Relaxed structures from a DFT study of a regular Al-Sn bond near the interface of amorphous Al2O3 on SnO(001)

They can include metastable forms and reference structures, such as a clean host or a free molecule. Learned potentials proposed many of the starting structures, and made any amorphous part.

A reaction's end (Al50H2O124Sn48), relaxed in r2SCAN+rVV10:
224
Lattice="10.7281 0 0 0 10.7281 0 0 0 28.4067" pbc="T T T"
Sn 9.915 4.725 1.649
Sn 1.727 2.013 1.717
Sn 7.059 1.967 1.679
Sn 4.494 4.614 1.679
Sn 7.12 7.378 1.655
Sn 9.683 10.11 1.662
Sn 1.803 7.421 1.848
Sn 4.281 9.985 1.885
O 8.513 3.369 2.716
O 0.284 0.727 2.839
O 3.194 6.005 2.827
O 5.878 5.953 2.811
O 8.562 6.056 2.788
O 0.331 8.786 2.808
O 5.641 0.589 2.856
O 8.31 0.706 2.938
O 3.148 3.32 2.902
O 5.826 3.27 2.93
O 0.457 3.409 2.926
O 0.529 6.101 2.907
O 5.696 8.628 2.863
O 8.385 8.743 2.874
O 2.947 0.646 2.974
O 3.011 8.668 3.149
Sn 7.214 4.664 3.947
Sn 9.743 2.059 3.99
Sn 1.825 4.681 4.036
Sn 9.781 7.406 3.983
Sn 7.043 10.034 4.029
Sn 4.413 1.982 4.06
Sn 4.494 7.261 4.061
Sn 1.582 10.093 4.086
Sn 1.742 1.923 6.514
Sn 7.102 1.923 6.51
Sn 4.515 4.573 6.514
Sn 9.876 4.63 6.499
Sn 1.764 7.289 6.514
Sn 7.13 7.292 6.51
Sn 4.351 9.936 6.519
Sn 9.71 9.988 6.515
O 0.332 0.598 7.632
O 5.693 0.553 7.612
O 3.155 3.233 7.641
O 8.522 3.282 7.606
O 3.172 5.916 7.619
O 8.536 5.966 7.629
O 0.343 8.641 7.615
O 5.712 8.6 7.644
O 3.008 0.551 7.685
O 8.371 0.603 7.711
O 5.838 3.237 7.73
O 0.467 3.28 7.693
O 5.86 5.92 7.674
O 0.496 5.962 7.699
O 3.036 8.597 7.738
O 8.396 8.645 7.713
Sn 4.426 1.884 8.809
Sn 9.787 1.937 8.794
Sn 1.831 4.596 8.799
Sn 7.202 4.602 8.801
Sn 4.447 7.247 8.809
Sn 9.809 7.295 8.807
Sn 1.669 9.956 8.807
Sn 7.032 9.965 8.813
Sn 1.772 1.787 11.243
Sn 9.906 4.496 11.242
Sn 7.103 1.844 11.304
Sn 4.589 4.511 11.268
Sn 1.825 7.2 11.268
Sn 9.685 9.932 11.281
Sn 7.058 7.251 11.357
Sn 4.343 9.85 11.368
O 3.233 3.115 12.31
O 3.195 5.811 12.323
O 0.314 0.504 12.353
O 5.681 0.509 12.42
O 0.526 3.166 12.42
O 8.567 3.205 12.387
O 0.526 5.859 12.441
O 8.562 5.891 12.366
O 0.307 8.535 12.357
O 2.992 0.465 12.512
O 8.355 0.514 12.488
O 5.885 3.179 12.544
O 5.887 5.851 12.512
O 2.992 8.508 12.566
O 5.695 8.563 12.552
O 8.395 8.557 12.593
Sn 9.817 7.192 13.387
Sn 1.926 4.446 13.489
Sn 4.424 1.837 13.629
Sn 9.829 1.863 13.598
Sn 7.239 4.501 13.614
Sn 1.634 9.893 13.63
Sn 4.413 7.144 13.715
Sn 7.018 9.944 13.672
O 7.014 7.36 15.319
O 10.501 4.562 15.625
H 7.007 6.48 15.725
Al 10.422 6.517 15.876
O 1.533 6.256 16.047
H 7.271 7.946 16.047
O 3.112 8.804 16.413
Al 1.406 4.529 16.512
O 0.128 8.19 16.661
O 8.971 6.042 16.948
Al 1.908 7.715 16.938
O 2.631 3.489 17.03
Al 9.574 4.374 17.116
O 8.914 0.052 17.311
O 0.596 1.618 17.311
O 8.67 2.966 17.589
Al 9.898 9.295 17.624
Al 3.895 9.793 17.572
O 5.882 4.085 17.65
Al 2.222 2.01 17.809
O 3.425 0.71 17.891
Al 9.732 1.522 17.886
O 8.325 8.528 17.904
O 5.686 9.412 17.963
O 0.328 4.701 18.056
Al 7.355 10.24 18.176
Al 7 2.992 18.374
Al 8.405 6.849 18.413
O 4.408 6.689 18.488
O 1.761 7.105 18.644
O 6.731 1.248 18.7
O 6.795 6.66 18.931
Al 5.776 5.16 19.025
Al 5.557 7.921 18.982
O 3.096 9.317 19.101
O 10.725 9.424 19.201
Al 0.535 5.911 19.367
O 9.615 1.238 19.608
O 9.494 6.179 19.607
O 2.232 1.947 19.675
Al 3.267 6.162 19.69
Al 3.046 0.28 19.816
O 7.111 4.087 19.81
Al 1.613 8.575 19.926
O 7.706 10.11 19.953
O 1.926 5.015 20.191
O 4.601 5.151 20.433
Al 9.565 10.088 20.45
Al 6.454 0.787 20.47
O 4.591 0.587 20.655
O 5.701 8.411 20.709
Al 2.122 3.309 20.807
O 0.574 7.282 20.779
O 3.021 7.362 21.029
Al 10.008 2.032 21.082
O 1.91 10.002 21.079
O 8.964 8.473 21.305
O 6.267 2.302 21.428
Al 9.444 6.687 21.378
Al 7.251 9.007 21.536
O 0.599 3.064 21.599
Al 7.269 3.891 21.581
O 10.083 0.406 21.838
O 3.586 3.173 21.803
O 8.872 3.156 21.833
O 7.888 5.812 21.903
Al 4.477 7.929 21.916
Al 4.645 1.797 21.972
Al 1.509 6.437 22.083
O 6.895 10.687 22.099
Al 4.363 4.847 22.228
O 10.605 5.594 22.362
O 5.006 6.498 22.734
Al 2.111 9.493 22.743
Al 10.13 3.911 22.938
O 2.65 5.292 22.901
O 6.036 4.328 23.016
O 3.872 9.223 22.965
O 6.927 8.241 23.1
Al 6.748 6.345 23.151
O 1.508 7.857 23.231
Al 7.405 0.609 23.622
Al 10.519 0.578 23.554
O 4.406 1.079 23.561
O 1.384 10.623 23.847
O 10.511 2.3 23.932
O 7.307 2.268 24.128
O 8.966 10.677 24.132
O 9.128 4.402 24.349
Al 4.679 9.976 24.366
O 4.014 3.673 24.65
Al 2.671 4.825 24.634
Al 5.88 3.352 24.682
O 6.429 10.396 24.826
O 7.16 6.625 24.856
Al 1.459 7.449 24.941
Al 6.946 8.438 24.908
Al 3.75 1.829 25.102
O 1.085 4.3 25.197
O 5.148 8.4 25.256
Al 8.402 2.981 25.435
O 2.9 6.438 25.412
O 10.681 6.723 25.466
Al 0.503 2.544 25.581
O 3.616 10.612 25.643
O 2.111 1.837 25.707
Al 10.099 5.028 25.708
Al 1.7 0.001 25.822
O 1.439 8.913 25.819
O 5.311 2.033 25.894
O 6.997 4.02 25.91
Al 9.11 10.594 25.923
O 10.707 0.589 25.974
O 8.48 8.858 26.032
Al 4.33 7.204 26.303
Al 6.334 0.738 26.435
O 8.038 1.183 26.426
Al 7.076 5.704 26.359
O 9.868 3.321 26.457
Al 9.601 7.549 26.678
O 8.783 5.97 26.868
O 5.553 6.213 26.996
O 3.434 8.236 27.438
Al 3.897 9.991 27.41
Al 1.61 8.683 27.613
O 5.545 10.49 27.591
O 2.14 10.405 27.697
O 10.683 8.154 27.892

A reaction's end (Al50H2O124Sn48), relaxed in r2SCAN+rVV10:
224
Lattice="10.7281 0 0 0 10.7281 0 0 0 28.4067" pbc="T T T"
Sn 7.1 1.915 1.698
Sn 1.763 1.986 1.73
Sn 4.535 4.559 1.691
Sn 9.948 4.693 1.665
Sn 7.152 7.322 1.67
Sn 9.707 10.086 1.678
Sn 1.827 7.392 1.842
Sn 4.309 9.936 1.884
O 8.555 3.327 2.724
O 0.318 0.706 2.849
O 5.914 5.891 2.828
O 3.227 5.966 2.81
O 8.596 6.014 2.813
O 0.356 8.765 2.811
O 5.675 0.526 2.862
O 5.867 3.208 2.947
O 3.192 3.281 2.924
O 0.497 3.389 2.939
O 0.562 6.08 2.918
O 5.718 8.568 2.861
O 8.41 8.7 2.876
O 2.981 0.606 2.976
O 8.343 0.665 2.975
O 3.035 8.625 3.151
Sn 9.783 2.028 4.008
Sn 7.252 4.61 3.966
Sn 1.866 4.655 4.045
Sn 9.816 7.376 3.995
Sn 7.068 9.979 4.041
Sn 4.45 1.927 4.074
Sn 4.518 7.211 4.063
Sn 1.615 10.058 4.092
Sn 1.786 1.885 6.537
Sn 7.141 1.855 6.533
Sn 4.56 4.504 6.537
Sn 9.925 4.589 6.523
Sn 1.818 7.248 6.534
Sn 7.179 7.222 6.529
Sn 4.393 9.868 6.541
Sn 9.753 9.949 6.53
O 5.734 0.472 7.636
O 0.372 0.569 7.647
O 8.565 3.227 7.61
O 3.224 5.861 7.629
O 0.392 8.613 7.625
O 3.047 0.497 7.696
O 8.41 0.548 7.743
O 3.201 3.178 7.68
O 0.512 3.251 7.717
O 5.913 5.837 7.69
O 0.549 5.933 7.721
O 8.588 5.912 7.669
O 5.76 8.52 7.655
O 8.446 8.589 7.716
O 5.88 3.156 7.757
O 3.084 8.541 7.777
Sn 4.469 1.814 8.838
Sn 9.829 1.894 8.814
Sn 7.249 4.529 8.823
Sn 1.881 4.555 8.827
Sn 4.501 7.177 8.831
Sn 9.863 7.258 8.823
Sn 1.712 9.915 8.826
Sn 7.077 9.893 8.831
Sn 1.837 1.749 11.29
Sn 9.947 4.432 11.257
Sn 1.934 7.149 11.313
Sn 7.116 7.135 11.327
Sn 9.746 9.916 11.269
Sn 7.136 1.762 11.362
Sn 4.644 4.396 11.387
Sn 4.394 9.77 11.388
O 0.383 8.522 12.328
O 0.349 0.497 12.362
O 0.57 3.148 12.449
O 8.611 3.135 12.394
O 3.281 5.746 12.442
O 8.64 5.827 12.371
O 3.022 0.375 12.492
O 5.74 0.381 12.456
O 8.402 0.44 12.538
O 3.276 3.04 12.463
O 0.606 5.841 12.451
O 5.775 8.439 12.504
O 8.455 8.487 12.52
O 5.973 5.739 12.552
O 3.073 8.427 12.647
O 5.941 3.046 12.661
Sn 9.891 7.165 13.335
Sn 1.947 4.403 13.55
Sn 9.87 1.821 13.619
Sn 1.69 9.85 13.64
Sn 4.496 1.745 13.747
Sn 7.294 4.43 13.691
Sn 7.075 9.819 13.655
Sn 4.517 7.062 13.766
O 4.689 4.155 15.303
O 10.443 4.615 15.594
H 3.88 3.882 15.795
Al 10.386 6.58 15.855
O 1.496 6.299 16.03
H 5.288 4.218 16.105
O 3.094 8.835 16.404
Al 1.342 4.564 16.461
O 0.103 8.244 16.65
O 8.931 6.118 16.908
Al 1.879 7.756 16.92
O 2.605 3.539 16.984
Al 9.518 4.444 17.082
O 8.892 0.109 17.293
O 0.561 1.711 17.284
O 8.629 3.029 17.573
Al 9.875 9.35 17.613
Al 3.869 9.841 17.554
O 5.849 4.121 17.651
Al 2.187 2.058 17.795
O 3.389 0.76 17.865
Al 9.699 1.584 17.863
O 0.29 4.744 18.018
O 8.315 8.601 17.952
O 5.654 9.462 17.96
Al 7.336 10.269 18.16
Al 6.982 3.028 18.382
Al 8.367 6.911 18.374
O 4.389 6.715 18.478
O 1.738 7.146 18.626
O 6.698 1.293 18.684
O 6.77 6.705 18.924
Al 5.746 5.221 19.03
Al 5.531 7.966 18.962
O 3.066 9.367 19.082
O 10.713 9.486 19.188
Al 0.5 5.952 19.335
O 9.59 1.298 19.584
O 9.459 6.222 19.57
O 2.205 1.999 19.653
Al 3.23 6.206 19.674
Al 3.013 0.324 19.804
O 7.066 4.133 19.797
Al 1.584 8.622 19.908
O 7.675 10.174 19.95
O 1.891 5.052 20.16
O 4.562 5.189 20.423
Al 9.533 10.128 20.43
Al 6.423 0.826 20.457
O 4.558 0.634 20.637
O 5.67 8.453 20.693
Al 2.091 3.355 20.796
O 0.541 7.323 20.753
O 2.988 7.406 21.012
Al 9.978 2.076 21.065
O 1.886 10.049 21.066
Al 9.407 6.726 21.345
O 8.93 8.514 21.281
O 6.238 2.345 21.411
Al 7.219 9.051 21.523
O 0.571 3.103 21.589
Al 7.237 3.934 21.573
O 10.048 0.449 21.817
O 3.555 3.212 21.79
O 8.842 3.202 21.812
O 7.852 5.851 21.881
Al 4.446 7.971 21.9
Al 4.616 1.837 21.96
Al 1.469 6.482 22.065
O 6.847 10.726 22.093
Al 4.33 4.888 22.218
O 10.569 5.636 22.336
O 4.975 6.54 22.719
Al 2.082 9.536 22.73
Al 10.099 3.953 22.922
O 2.613 5.333 22.878
O 6.004 4.369 23.002
O 3.842 9.262 22.952
Al 6.719 6.388 23.137
O 6.902 8.28 23.086
O 1.474 7.9 23.213
Al 10.486 0.616 23.534
O 4.374 1.118 23.547
Al 7.372 0.646 23.611
O 1.351 10.664 23.832
O 10.473 2.337 23.916
O 7.275 2.308 24.11
O 8.935 10.713 24.116
O 9.095 4.443 24.33
Al 4.65 10.014 24.354
O 3.981 3.713 24.63
Al 2.636 4.864 24.613
Al 5.848 3.392 24.669
O 7.133 6.663 24.842
O 6.399 10.434 24.817
Al 1.426 7.49 24.923
Al 6.92 8.476 24.896
Al 3.718 1.867 25.088
O 1.051 4.337 25.172
O 5.12 8.437 25.24
Al 8.372 3.019 25.417
O 2.868 6.476 25.388
O 10.651 6.761 25.446
Al 0.471 2.58 25.564
O 3.585 10.649 25.63
O 2.08 1.875 25.694
Al 10.066 5.066 25.691
Al 1.67 0.039 25.813
O 1.406 8.952 25.804
O 5.279 2.074 25.878
O 6.968 4.058 25.893
Al 9.08 10.632 25.908
O 10.676 0.627 25.964
O 8.456 8.895 26.022
Al 7.048 5.741 26.346
Al 4.3 7.237 26.282
Al 6.303 0.78 26.424
O 8.008 1.223 26.406
O 9.838 3.359 26.438
Al 9.577 7.583 26.668
O 8.757 6.005 26.851
O 5.52 6.246 26.975
O 3.405 8.268 27.415
Al 3.87 10.023 27.398
Al 1.587 8.712 27.597
O 5.513 10.533 27.578
O 2.116 10.434 27.69
O 10.668 8.172 27.883

A reaction's end (Al50H2O124Sn48), relaxed in r2SCAN+rVV10:
224
Lattice="10.7281 0 0 0 10.7281 0 0 0 28.4067" pbc="T T T"
Sn 7.121 2.01 1.599
Sn 4.557 4.652 1.603
Sn 10.008 4.788 1.576
Sn 7.197 7.436 1.577
Sn 9.766 10.157 1.593
Sn 1.799 2.052 1.658
Sn 1.878 7.463 1.842
Sn 4.34 10.016 1.852
O 8.587 3.428 2.613
O 5.957 5.992 2.721
O 8.643 6.117 2.709
O 5.705 0.626 2.797
O 0.354 0.78 2.789
O 3.218 3.36 2.848
O 3.275 6.043 2.779
O 5.777 8.668 2.81
O 0.405 8.846 2.777
O 8.463 8.8 2.803
O 3.012 0.693 2.933
O 8.374 0.766 2.865
O 5.899 3.309 2.862
O 0.531 3.459 2.866
O 0.605 6.148 2.887
O 3.083 8.698 3.141
Sn 9.804 2.119 3.909
Sn 7.294 4.711 3.852
Sn 9.845 7.461 3.924
Sn 4.488 2.029 3.997
Sn 1.901 4.714 3.986
Sn 4.59 7.291 4.002
Sn 7.123 10.086 3.957
Sn 1.649 10.151 4.043
Sn 1.81 2.002 6.406
Sn 7.165 1.975 6.399
Sn 4.595 4.63 6.402
Sn 9.96 4.694 6.386
Sn 7.261 7.344 6.387
Sn 1.897 7.366 6.403
Sn 4.465 10.004 6.408
Sn 9.823 10.055 6.399
O 5.776 0.603 7.542
O 0.415 0.676 7.537
O 3.211 3.311 7.541
O 8.577 3.339 7.48
O 3.291 5.993 7.529
O 5.975 5.969 7.535
O 8.651 6.023 7.549
O 0.486 8.722 7.499
O 5.858 8.657 7.509
O 3.094 0.63 7.553
O 8.452 0.656 7.585
O 5.893 3.287 7.627
O 0.525 3.358 7.596
O 0.61 6.04 7.561
O 3.182 8.671 7.641
O 8.541 8.696 7.598
Sn 4.491 1.95 8.704
Sn 9.853 2.002 8.677
Sn 1.915 4.675 8.687
Sn 7.284 4.652 8.68
Sn 4.594 7.313 8.681
Sn 9.944 7.366 8.681
Sn 1.786 10.038 8.691
Sn 7.149 10.013 8.694
Sn 9.969 4.51 11.048
Sn 1.825 1.914 11.14
Sn 2.088 7.321 11.067
Sn 7.23 7.286 11.111
Sn 9.846 10.086 11.075
Sn 7.141 1.899 11.188
Sn 4.653 4.568 11.152
Sn 4.494 9.967 11.219
O 0.687 5.949 12.075
O 0.567 8.688 12.078
O 3.231 3.243 12.237
O 8.57 3.251 12.23
O 8.752 5.923 12.218
O 0.394 0.626 12.264
O 3.079 0.575 12.335
O 8.436 0.563 12.315
O 0.523 3.281 12.33
O 6.057 5.907 12.287
O 3.372 5.951 12.263
O 5.937 8.608 12.289
O 8.649 8.626 12.319
O 5.767 0.556 12.382
O 5.89 3.236 12.432
O 3.24 8.615 12.459
Sn 10.062 7.286 12.992
Sn 1.953 4.603 13.384
Sn 4.461 1.919 13.535
Sn 9.872 1.951 13.487
Sn 7.313 4.562 13.47
Sn 4.634 7.251 13.524
Sn 1.779 9.979 13.487
Sn 7.195 9.959 13.495
H 0.485 7.227 14.332
O 8.988 7.155 14.826
H 8.083 6.907 15.054
O 10.408 4.55 15.694
Al 10.293 6.522 15.949
O 1.444 6.188 16.194
O 3.042 8.733 16.477
Al 1.284 4.487 16.623
O 0.071 8.162 16.749
O 2.5 3.374 16.967
Al 1.83 7.663 17.029
O 8.897 5.973 17.103
Al 9.485 4.324 17.196
O 0.498 1.506 17.369
O 8.818 10.711 17.373
O 8.575 2.903 17.629
Al 3.817 9.724 17.64
Al 9.819 9.239 17.71
Al 2.125 1.93 17.833
O 5.747 3.988 17.755
O 3.347 0.647 17.938
Al 9.632 1.457 17.942
O 5.606 9.35 18.041
O 8.268 8.476 18.072
O 0.242 4.592 18.166
Al 7.281 10.156 18.258
Al 6.912 2.925 18.444
Al 8.319 6.79 18.531
O 4.321 6.644 18.559
O 1.676 7.058 18.74
O 6.652 1.183 18.767
O 6.707 6.59 19.035
Al 5.695 5.094 19.103
Al 5.484 7.859 19.055
O 3.007 9.27 19.169
O 10.658 9.393 19.285
Al 0.454 5.85 19.448
O 9.52 1.201 19.667
O 2.161 1.909 19.71
O 9.426 6.121 19.717
Al 3.188 6.127 19.769
Al 2.972 0.239 19.871
O 7.054 4.032 19.872
Al 1.524 8.539 20.001
O 7.628 10.073 20.043
O 1.857 4.969 20.264
Al 6.38 0.74 20.536
O 4.526 5.109 20.513
Al 9.488 10.043 20.522
O 4.514 0.547 20.717
O 5.629 8.366 20.781
Al 2.052 3.258 20.859
O 0.502 7.245 20.872
Al 9.932 1.998 21.132
O 2.951 7.314 21.116
O 1.843 9.967 21.153
O 8.895 8.436 21.389
O 6.199 2.259 21.493
Al 9.387 6.65 21.469
Al 7.205 3.849 21.645
Al 7.178 8.968 21.604
O 0.529 3.017 21.655
O 10.015 0.375 21.896
O 3.509 3.125 21.87
O 8.804 3.112 21.91
Al 4.575 1.755 22.033
O 7.827 5.766 21.984
Al 4.412 7.882 21.99
Al 1.447 6.398 22.162
O 6.81 10.645 22.178
Al 4.292 4.802 22.302
O 10.548 5.551 22.453
O 4.94 6.454 22.816
Al 2.052 9.453 22.812
Al 10.068 3.866 23.006
O 2.584 5.249 22.98
O 3.812 9.184 23.033
O 5.969 4.281 23.083
Al 6.684 6.306 23.22
O 6.862 8.199 23.168
O 1.451 7.82 23.31
Al 10.466 0.549 23.602
O 4.349 1.042 23.626
Al 7.355 0.576 23.68
O 1.323 10.586 23.916
O 10.464 2.265 24.005
O 7.253 2.231 24.2
O 8.918 10.648 24.196
O 9.076 4.359 24.428
Al 4.632 9.944 24.418
Al 5.824 3.314 24.745
O 3.957 3.635 24.721
Al 2.612 4.784 24.71
O 7.11 6.588 24.924
O 6.382 10.362 24.887
Al 1.407 7.41 25.014
Al 6.898 8.403 24.97
Al 3.694 1.793 25.164
O 1.034 4.259 25.292
O 5.101 8.367 25.315
Al 8.348 2.944 25.506
O 2.849 6.398 25.483
O 10.631 6.682 25.544
Al 0.448 2.5 25.659
O 3.564 10.573 25.698
O 2.059 1.797 25.775
Al 10.052 4.985 25.783
O 1.379 8.876 25.889
Al 1.645 10.692 25.882
O 5.255 1.996 25.959
O 6.938 3.983 25.98
Al 9.063 10.56 25.984
O 10.657 0.556 26.06
O 8.435 8.823 26.096
Al 7.026 5.668 26.422
Al 4.286 7.168 26.355
Al 6.29 0.703 26.479
O 7.991 1.149 26.489
O 9.811 3.28 26.537
Al 9.55 7.513 26.748
O 8.729 5.933 26.943
O 5.508 6.186 27.069
Al 3.855 9.955 27.447
O 3.395 8.205 27.482
O 5.51 10.447 27.635
Al 1.566 8.646 27.675
O 2.097 10.368 27.761
O 10.633 8.117 27.968

A reaction's end (Al50H2O124Sn48), relaxed in HSE06+D3(BJ):
224
Lattice="10.7281 0 0 0 10.7281 0 0 0 28.4067" pbc="T T T"
Sn 1.723 2.026 1.747
Sn 7.066 1.95 1.714
Sn 4.505 4.62 1.704
Sn 9.911 4.715 1.685
Sn 7.126 7.359 1.691
Sn 9.678 10.1 1.706
Sn 1.798 7.452 1.867
Sn 4.277 9.993 1.897
O 8.517 3.348 2.746
O 3.2 6.036 2.819
O 8.572 6.033 2.829
O 5.632 0.576 2.884
O 0.279 0.738 2.856
O 3.155 3.343 2.923
O 5.833 3.258 2.949
O 5.886 5.941 2.85
O 0.54 6.118 2.911
O 5.685 8.621 2.861
O 8.379 8.719 2.909
O 0.326 8.796 2.852
O 2.944 0.665 2.986
O 8.306 0.683 2.974
O 0.462 3.421 2.963
O 3.006 8.692 3.16
Sn 9.746 2.053 4.015
Sn 7.216 4.646 3.974
Sn 1.833 4.703 4.042
Sn 9.786 7.396 4.008
Sn 7.032 10.017 4.047
Sn 4.412 1.987 4.072
Sn 4.488 7.271 4.064
Sn 1.588 10.108 4.102
Sn 1.742 1.94 6.516
Sn 7.105 1.919 6.512
Sn 4.519 4.587 6.514
Sn 9.88 4.628 6.503
Sn 1.769 7.306 6.515
Sn 7.136 7.287 6.512
Sn 4.354 9.95 6.519
Sn 9.713 9.986 6.518
O 0.331 0.607 7.619
O 5.692 0.555 7.615
O 3.16 3.255 7.635
O 8.526 3.272 7.601
O 3.18 5.938 7.61
O 8.544 5.956 7.627
O 5.715 8.603 7.628
O 0.345 8.652 7.618
O 3.007 0.574 7.676
O 8.372 0.593 7.705
O 5.843 3.24 7.713
O 0.472 3.289 7.697
O 5.867 5.923 7.675
O 0.505 5.971 7.683
O 3.039 8.618 7.732
O 8.398 8.634 7.706
Sn 4.428 1.898 8.792
Sn 9.79 1.934 8.781
Sn 1.837 4.612 8.784
Sn 7.205 4.596 8.786
Sn 4.452 7.261 8.792
Sn 9.815 7.294 8.794
Sn 1.673 9.972 8.792
Sn 7.035 9.959 8.798
Sn 1.773 1.81 11.215
Sn 4.582 4.534 11.232
Sn 9.91 4.498 11.22
Sn 1.826 7.219 11.246
Sn 7.111 1.846 11.264
Sn 7.081 7.254 11.323
Sn 4.353 9.877 11.317
Sn 9.701 9.923 11.265
O 0.322 0.509 12.32
O 3.23 3.149 12.28
O 3.197 5.839 12.296
O 8.578 5.883 12.347
O 5.687 0.524 12.377
O 8.36 0.502 12.442
O 0.528 3.176 12.4
O 8.569 3.197 12.352
O 0.529 5.869 12.407
O 0.315 8.535 12.363
O 3 0.495 12.462
O 5.888 3.193 12.481
O 5.894 5.865 12.466
O 3.006 8.54 12.511
O 5.711 8.579 12.482
O 8.412 8.538 12.573
Sn 9.829 7.181 13.369
Sn 1.925 4.47 13.46
Sn 4.432 1.858 13.574
Sn 9.831 1.863 13.557
Sn 7.235 4.504 13.564
Sn 1.658 9.914 13.59
Sn 7.024 9.945 13.62
Sn 4.428 7.173 13.656
O 7.016 7.358 15.323
O 10.495 4.553 15.659
H 7.043 6.479 15.718
Al 10.41 6.507 15.884
O 1.518 6.253 16.067
H 7.23 7.948 16.054
O 3.094 8.796 16.443
Al 1.391 4.531 16.537
O 0.11 8.187 16.674
O 2.598 3.459 17.011
O 8.968 6.035 16.969
Al 1.885 7.713 16.955
Al 9.578 4.373 17.154
O 8.902 0.042 17.339
O 0.576 1.597 17.347
O 8.674 2.968 17.636
Al 3.882 9.778 17.599
O 5.877 4.068 17.686
Al 9.887 9.285 17.65
Al 2.203 1.996 17.822
O 3.403 0.693 17.909
Al 9.719 1.509 17.923
O 8.317 8.523 17.933
O 5.68 9.405 17.984
O 0.332 4.708 18.084
Al 7.35 10.232 18.208
Al 6.997 2.987 18.412
Al 8.402 6.845 18.431
O 4.409 6.685 18.513
O 6.733 1.242 18.73
O 1.758 7.108 18.661
O 6.793 6.65 18.941
Al 5.771 5.156 19.046
Al 5.56 7.912 18.999
O 3.096 9.313 19.127
O 10.719 9.416 19.22
Al 0.536 5.921 19.39
O 9.61 1.218 19.64
O 9.496 6.185 19.621
O 2.237 1.95 19.686
Al 3.265 6.168 19.711
Al 3.042 0.28 19.828
O 7.098 4.085 19.839
Al 1.612 8.576 19.94
O 7.701 10.102 19.978
O 1.925 5.023 20.21
O 4.59 5.146 20.443
Al 6.445 0.778 20.492
Al 9.565 10.082 20.469
O 4.585 0.593 20.665
O 5.703 8.403 20.72
Al 2.12 3.312 20.814
O 0.577 7.283 20.791
O 3.021 7.361 21.046
Al 10.009 2.014 21.108
O 1.91 9.999 21.088
O 8.96 8.467 21.32
O 6.267 2.291 21.447
Al 9.442 6.684 21.39
Al 7.25 9.004 21.543
O 0.592 3.066 21.589
Al 7.267 3.88 21.602
O 8.87 3.147 21.835
O 3.582 3.171 21.81
O 10.09 0.392 21.857
O 7.894 5.806 21.919
Al 4.482 7.924 21.925
Al 4.641 1.799 21.978
Al 1.513 6.43 22.085
O 6.88 10.678 22.109
Al 4.361 4.843 22.231
O 10.608 5.591 22.358
O 5.009 6.49 22.732
Al 2.114 9.479 22.744
Al 10.131 3.908 22.922
O 2.654 5.29 22.907
O 6.029 4.322 23.017
O 3.873 9.216 22.969
Al 6.746 6.347 23.146
O 6.918 8.237 23.1
O 1.515 7.846 23.234
Al 7.39 0.61 23.623
Al 10.518 0.567 23.578
O 4.406 1.077 23.561
O 1.386 10.608 23.841
O 10.518 2.297 23.911
O 7.303 2.266 24.13
O 8.948 10.678 24.12
O 9.135 4.395 24.337
Al 4.678 9.975 24.362
Al 2.676 4.822 24.634
Al 5.874 3.345 24.681
O 4.011 3.665 24.65
O 7.155 6.627 24.847
O 6.422 10.393 24.825
Al 1.47 7.439 24.939
Al 6.941 8.434 24.901
Al 3.747 1.822 25.096
O 1.09 4.296 25.191
O 5.147 8.403 25.257
Al 8.402 2.987 25.417
O 2.908 6.429 25.415
O 10.691 6.713 25.453
Al 0.506 2.546 25.551
O 3.615 10.613 25.634
O 2.104 1.827 25.691
Al 10.103 5.022 25.691
O 1.452 8.903 25.81
Al 1.698 10.72 25.802
O 10.696 0.57 25.923
O 5.306 2.033 25.889
O 6.997 4.022 25.896
Al 9.092 10.587 25.901
O 8.481 8.85 26.014
Al 7.078 5.705 26.344
Al 4.335 7.206 26.304
Al 6.324 0.734 26.429
O 8.029 1.167 26.426
O 9.871 3.311 26.435
Al 9.61 7.544 26.655
O 8.789 5.968 26.844
O 5.562 6.219 26.988
O 3.434 8.236 27.437
Al 3.887 9.991 27.397
Al 1.609 8.684 27.602
O 5.525 10.504 27.589
O 2.135 10.403 27.679
O 10.688 8.148 27.867
